Relaxed structures from a DFT study of a free-standing 1.07 nm thick (001) film of TiSi2 (Fddd); with a the shortest axis and c the longest, 5 atomic layers, with 5.1 F atoms/nm² adsorbed in an ordered layer on the top face

They can include metastable forms, forms that only their symmetry keeps from distorting, and reference structures, such as a clean host or a free molecule. Many lattices were held, and may come from another functional.

A film (1 F, 10 Si and 5 Ti atoms), relaxed in PBEsol:
16
Lattice="4.7607 0 0 -2.3597 4.1347 0 0 0 23.5" pbc="T T F"
Ti -1.134 2.162 7.437
Si 1.264 0.702 7.456
Si 1.236 3.625 7.463
Si 3.645 0.779 9.581
Ti 1.245 2.161 9.556
Si -1.154 3.546 9.579
Ti 2.421 0.095 11.692
Si 0.029 1.489 11.713
Si 2.454 2.839 11.726
Si 2.406 1.469 13.812
Si 0.046 2.85 13.807
Ti 0.037 0.105 13.9
Ti -1.171 2.124 15.908
Si 1.086 3.468 15.886
Si 1.328 0.842 16.052
F 0.613 0.778 17.601

A film (1 F, 10 Si and 5 Ti atoms), relaxed in PBEsol:
16
Lattice="4.7607 0 0 -2.3597 4.1347 0 0 0 23.5" pbc="T T F"
Si 1.214 0.604 7.48
Ti 3.575 2.062 7.46
Si 1.186 3.524 7.487
Si 3.594 0.681 9.604
Ti 1.194 2.061 9.58
Si -1.205 3.445 9.602
Si -0.019 1.386 11.739
Ti 0.013 4.127 11.715
Si 2.406 2.736 11.75
Si 2.365 1.364 13.834
Si 0.01 2.749 13.831
Ti 4.758 0.002 13.931
Ti 3.538 2.043 15.922
Si 1.034 3.383 15.917
Si 1.288 0.75 16.088
F 0.718 0.527 17.668

A film (1 F, 10 Si and 5 Ti atoms), relaxed in PBEsol:
16
Lattice="4.7607 0 0 -2.3597 4.1347 0 0 0 23.5" pbc="T T F"
Si 1.279 0.499 7.403
Ti 3.64 1.963 7.376
Si 1.24 3.426 7.403
Si 3.659 0.576 9.524
Ti 1.26 1.963 9.496
Si -1.14 3.349 9.524
Si 0.045 1.297 11.647
Si 2.475 2.628 11.647
Ti 0.08 4.03 11.657
Si 2.458 1.289 13.782
Si 0.061 2.636 13.782
Ti 2.46 4.03 13.789
Si 1.363 0.623 15.856
Si 1.156 3.302 15.856
Ti 3.64 1.963 16.109
F 3.64 1.963 17.899

A film (1 F, 10 Si and 5 Ti atoms), relaxed in r2SCAN:
16
Lattice="4.7607 0 0 -2.3597 4.1347 0 0 0 23.5" pbc="T T F"
Si 1.282 0.489 7.387
Ti 3.64 1.963 7.355
Si 1.237 3.436 7.387
Si 3.673 0.567 9.516
Ti 1.26 1.963 9.484
Si -1.154 3.358 9.516
Si 0.035 1.304 11.645
Si 2.485 2.622 11.645
Ti 0.08 4.03 11.656
Si 2.453 1.295 13.787
Si 0.066 2.63 13.787
Ti 2.46 4.03 13.799
Si 1.379 0.63 15.863
Si 1.141 3.295 15.863
Ti 3.64 1.963 16.132
F 3.64 1.963 17.929
